Relaxed point defects in HfRuGe2 (Pbam)

Each is one defect in a periodic cell, named by the atoms that it adds and removes. Nearby atoms may have rearranged, and its site needn't be the most stable one. Unless it was free, the lattice is the bulk crystal's, which may come from another functional.

Sb in place of one Ge atom (Ge47Hf24Ru24Sb), relaxed in PBEsol:
96
Lattice="9.1809 0 8.023 0 -10.3311 -8.023 18.3618 -20.6623 -16.0459" pbc="T T T"
Ge 19.817 -29.127 -21.284
Ge 18.05 -27.04 -20.057
Ru 22.096 -28.502 -18.07
Hf 24.557 -30.471 -17.975
Hf 19.966 -26.347 -17.965
Hf 16.754 -25.317 -17.965
Ge 14.147 -21.854 -16.061
Ge 26.32 -29.917 -16.033
Hf 24.454 -27.674 -16.047
Ge 21.74 -26.895 -16.044
Ge 18.715 -24.645 -16.028
Hf 16.86 -22.514 -16.037
Hf 12.207 -21.17 -14.209
Ru 22.95 -25.831 -14.08
Ru 18.358 -20.661 -14.068
Hf 15.376 -20.145 -14.115
Ru 26.692 -28.308 -14.032
Ru 19.213 -23.339 -14.023
Ru 12.917 -18.182 -14.028
Ge 21.496 -23.961 -13.259
Ge 16.904 -22.533 -13.26
Ge 10.63 -18.779 -13.272
Ge 15.226 -17.365 -13.262
Ge 24.174 -24.836 -12.034
Ge 23.276 -21.854 -12.034
Ge 19.588 -21.661 -12.034
Ge 17.141 -19.657 -12.034
Ge 13.47 -19.458 -12.034
Ge 8.854 -16.681 -12.034
Ge 12.549 -16.5 -12.034
Ge 21.496 -23.961 -10.809
Ge 19.817 -18.796 -10.808
Ge 15.226 -17.365 -10.807
Ru 23.798 -23.157 -10.045
Ru 18.358 -20.661 -10.001
Hf 15.376 -20.145 -9.954
Ru 12.917 -18.182 -10.041
Ru 17.511 -17.977 -10.037
Hf 10.787 -16.012 -9.95
Ru 13.769 -15.5 -9.989
Ru 10.032 -13.007 -10.045
Hf 21.351 -21.177 -9.942
Hf 7.572 -14.981 -9.949
Ge 17.139 -19.586 -8.036
Ge 22.605 -19.46 -8.034
Hf 19.865 -18.813 -8.034
Hf 15.273 -17.342 -8.021
Ge 18.006 -16.69 -8.017
Ge 12.559 -16.564 -8.024
Ge 14.983 -14.431 -8.023
Ge 9.534 -14.314 -8.041
Hf 12.272 -13.648 -8.033
Hf 7.679 -12.183 -8.032
Ge 4.966 -11.523 -8.008
Ge 10.386 -11.404 -8.037
Hf 19.968 -16.012 -6.096
Ru 13.775 -15.497 -6.061
Hf 16.753 -14.981 -6.097
Ru 9.162 -10.327 -6.105
Hf 6.195 -9.809 -6.094
Ru 17.507 -17.979 -6
Ru 10.024 -13.04 -6.02
Ru 14.619 -12.814 -6.007
Ru 3.734 -7.84 -5.999
Ge 12.322 -13.639 -5.247
Ge 7.71 -12.203 -5.246
Ge 6.042 -7.031 -5.238
Ge 14.991 -14.496 -4.011
Ge 18.687 -14.305 -4.011
Ge 14.114 -11.514 -4.011
Sb 10.444 -11.321 -4.011
Ge 7.937 -9.306 -4.011
Ge 4.268 -9.138 -4.011
Ge 3.367 -6.158 -4.011
Ge 12.322 -13.639 -2.776
Ge 16.904 -12.202 -2.786
Ge 10.63 -8.447 -2.774
Ge 6.042 -7.031 -2.785
Ru 14.619 -12.814 -2.016
Ru 8.326 -7.648 -2.023
Ru 4.594 -5.166 -1.962
Ru 0.843 -2.709 -2.003
Ru 9.162 -10.327 -1.918
Hf 12.207 -10.839 -1.837
Ge 13.424 -9.129 0.011
Hf 10.684 -8.482 0.011
Ge 8.825 -6.359 -0.006
Ge 5.802 -4.1 0
Hf 3.091 -3.317 0.01
Ge 1.205 -1.073 0.014
Hf 10.786 -5.684 1.919
Hf 7.573 -4.655 1.919
Hf 2.989 -0.515 1.92
Ru 5.436 -2.494 2.022
Ge 9.48 -3.999 4.011
Ge 7.71 -1.871 5.246
